Relaxed crystal structures

Th2RuC2 (I4/mmm), relaxed in r2SCAN:
{"group": "I4/mmm", "cell": {"a": 3.784, "c": 12.771}, "sites": [["Th", "4e", 0, 0, 0.3557], ["Ru", "2a", 0, 0, 0], ["C", "4e", 0, 0, 0.1596]]}

ThB2C (Pmma), relaxed in PBEsol:
{"group": "Pmma", "cell": {"a": 6.169, "b": 3.758, "c": 4.165}, "sites": [["Th", "2e", 0.25, 0, 0.7924], ["B", "4j", 0.095, 0.5, 0.3337], ["C", "2b", 0, 0.5, 0]]}

CaThB4C4 (P4/m), relaxed in PBEsol:
{"group": "P4/m", "cell": {"a": 5.356, "c": 3.72}, "sites": [["Th", "1a", 0, 0, 0], ["Ca", "1c", 0.5, 0.5, 0], ["B", "4k", 0.365, 0.8616, 0.5], ["C", "4k", 0.1602, 0.6638, 0.5]]}

ThB2C (Pmma), relaxed in r2SCAN:
{"group": "Pmma", "cell": {"a": 6.242, "b": 3.797, "c": 4.189}, "sites": [["Th", "2e", 0.25, 0, 0.7919], ["B", "4j", 0.093, 0.5, 0.3324], ["C", "2b", 0, 0.5, 0]]}

YThB4C2 (Pmm2), relaxed in PBEsol:
{"group": "Pmm2", "cell": {"a": 6.14, "b": 3.621, "c": 4.157}, "sites": [["Th", "1a", 0, 0, 0.792], ["Y", "1c", 0.5, 0, 0.206], ["B", "2f", 0.1622, 0.5, 0.3257], ["B", "2f", 0.3508, 0.5, 0.6598], ["C", "2f", 0.257, 0.5, -0.0049]]}

ThPaB4C2 (Pmm2), relaxed in PBEsol:
{"group": "Pmm2", "cell": {"a": 6.079, "b": 3.665, "c": 4.137}, "sites": [["Th", "1a", 0, 0, 0.792], ["Pa", "1c", 0.5, 0, 0.2023], ["B", "2f", 0.1549, 0.5, 0.3306], ["B", "2f", 0.3485, 0.5, 0.6558], ["C", "2f", 0.2628, 0.5, 0.0009]]}

Th2B3C2 (Cmmm), relaxed in PBEsol:
{"group": "Cmmm", "cell": {"a": 3.49, "b": 13.691, "c": 3.85}, "sites": [["Th", "4i", 0, 0.1346, 0], ["B", "4j", 0, 0.2811, 0.5], ["B", "2c", 0.5, 0, 0.5], ["C", "4j", 0, 0.3936, 0.5]]}

ThB2C2 (I4/mcm), relaxed in r2SCAN:
{"group": "I4/mcm", "cell": {"a": 5.389, "c": 7.678}, "sites": [["Th", "4a", 0, 0, 0.25], ["B", "8h", 0.3631, 0.8631, 0], ["C", "8h", 0.1613, 0.6613, 0]]}

LaThB4C4 (P4/m), relaxed in r2SCAN:
{"group": "P4/m", "cell": {"a": 5.391, "c": 3.905}, "sites": [["Th", "1a", 0, 0, 0], ["La", "1c", 0.5, 0.5, 0], ["B", "4k", 0.3622, 0.8639, 0.5], ["C", "4k", 0.1593, 0.6636, 0.5]]}
